Relaxed structures: GaP0.375Sb0.625/In0.1875Ga0.8125As on GaAs(001)

Each layer is strained to the substrate's lattice, and an alloy is one quasirandom cell.

A superlattice of the two layers (As24Ga44In4P11Sb13), relaxed in r2SCAN:
96
Lattice="7.9917 0 0 0 7.9917 0 0 0 35.511" pbc="T T T"
Ga 3.866 0.033 0.753
Ga 0.157 3.997 0.813
Ga 3.866 3.961 0.795
Ga 0.155 7.989 0.805
P 2.031 0.018 2.258
Sb 5.982 0.023 2.256
P 2.024 3.977 2.276
Sb 5.991 3.974 2.273
Ga 2.086 5.997 3.592
Ga 2.012 1.995 3.683
Ga 5.853 5.998 3.83
Ga 5.997 1.995 3.916
P 0.046 1.996 5.142
P 3.956 1.997 5.137
P 3.919 5.995 5.132
Sb 0.031 5.997 5.228
Ga 3.958 0 6.473
Ga 3.958 3.997 6.473
Ga 0.013 0.19 6.648
Ga 0.014 3.807 6.646
Sb 2.042 0.066 8.206
Sb 5.933 0.06 8.202
Sb 2.044 3.932 8.211
Sb 5.932 3.938 8.204
Ga 1.99 5.998 9.722
Ga 6.013 5.997 9.783
Ga 2.149 1.995 9.913
Ga 5.813 1.996 9.959
Sb 0.025 2 11.411
P 3.941 1.989 11.408
Sb 0.052 5.999 11.413
Sb 3.962 6.004 11.371
Ga 3.885 0.149 12.892
Ga 3.878 3.85 12.85
Ga 0.165 0.008 13.063
Ga 0.164 3.996 13.057
P 2.08 0.053 14.444
Sb 5.942 3.95 14.42
P 2.097 3.956 14.412
Sb 5.966 0.061 14.464
Ga 2.167 5.987 15.717
Ga 2.042 2.022 15.88
Ga 5.773 5.985 15.968
Ga 6 2.028 16.141
Sb 0.036 5.915 17.227
P 0.076 2.092 17.313
P 3.957 2.001 17.37
P 3.905 5.995 17.362
Ga 3.95 0.007 18.716
Ga 3.954 3.989 18.711
Ga 0.043 3.893 18.839
In 0.036 0.109 18.859
As 5.948 3.972 20.178
As 2.14 0.011 20.343
As 5.849 0.011 20.262
As 2.048 3.97 20.257
Ga 5.935 5.972 21.644
Ga 2.081 2.01 21.731
Ga 5.902 2.01 21.679
Ga 2.057 5.97 21.694
As 7.977 1.996 22.986
As 7.981 5.989 22.985
As 4.007 5.977 23.205
As 4.005 2.008 23.251
In 7.988 3.992 24.64
In 7.988 7.99 24.637
Ga 4 4.003 24.669
Ga 4 7.98 24.674
As 2.098 3.997 26.186
As 5.895 3.997 26.184
As 2.084 7.987 26.206
As 5.909 7.987 26.204
Ga 2.054 2.01 27.625
Ga 5.942 2.01 27.611
Ga 2.053 5.979 27.629
Ga 5.942 5.978 27.614
As 7.984 2.082 28.963
As 7.983 5.906 28.959
As 4.01 1.994 29.127
As 4.009 5.995 29.129
Ga 7.979 3.999 30.488
In 7.972 7.986 30.504
Ga 4.013 3.994 30.557
Ga 4.014 7.991 30.57
As 1.981 4 31.928
As 6.015 3.998 32.004
As 2.07 7.986 32.023
As 5.923 7.985 32.103
Ga 1.987 2.019 33.374
Ga 2.012 5.971 33.397
Ga 6.001 2.018 33.486
Ga 5.989 5.969 33.507
As 3.937 2.022 34.834
As 0.059 2.001 34.878
As 0.064 5.989 34.878
As 3.943 5.969 34.894
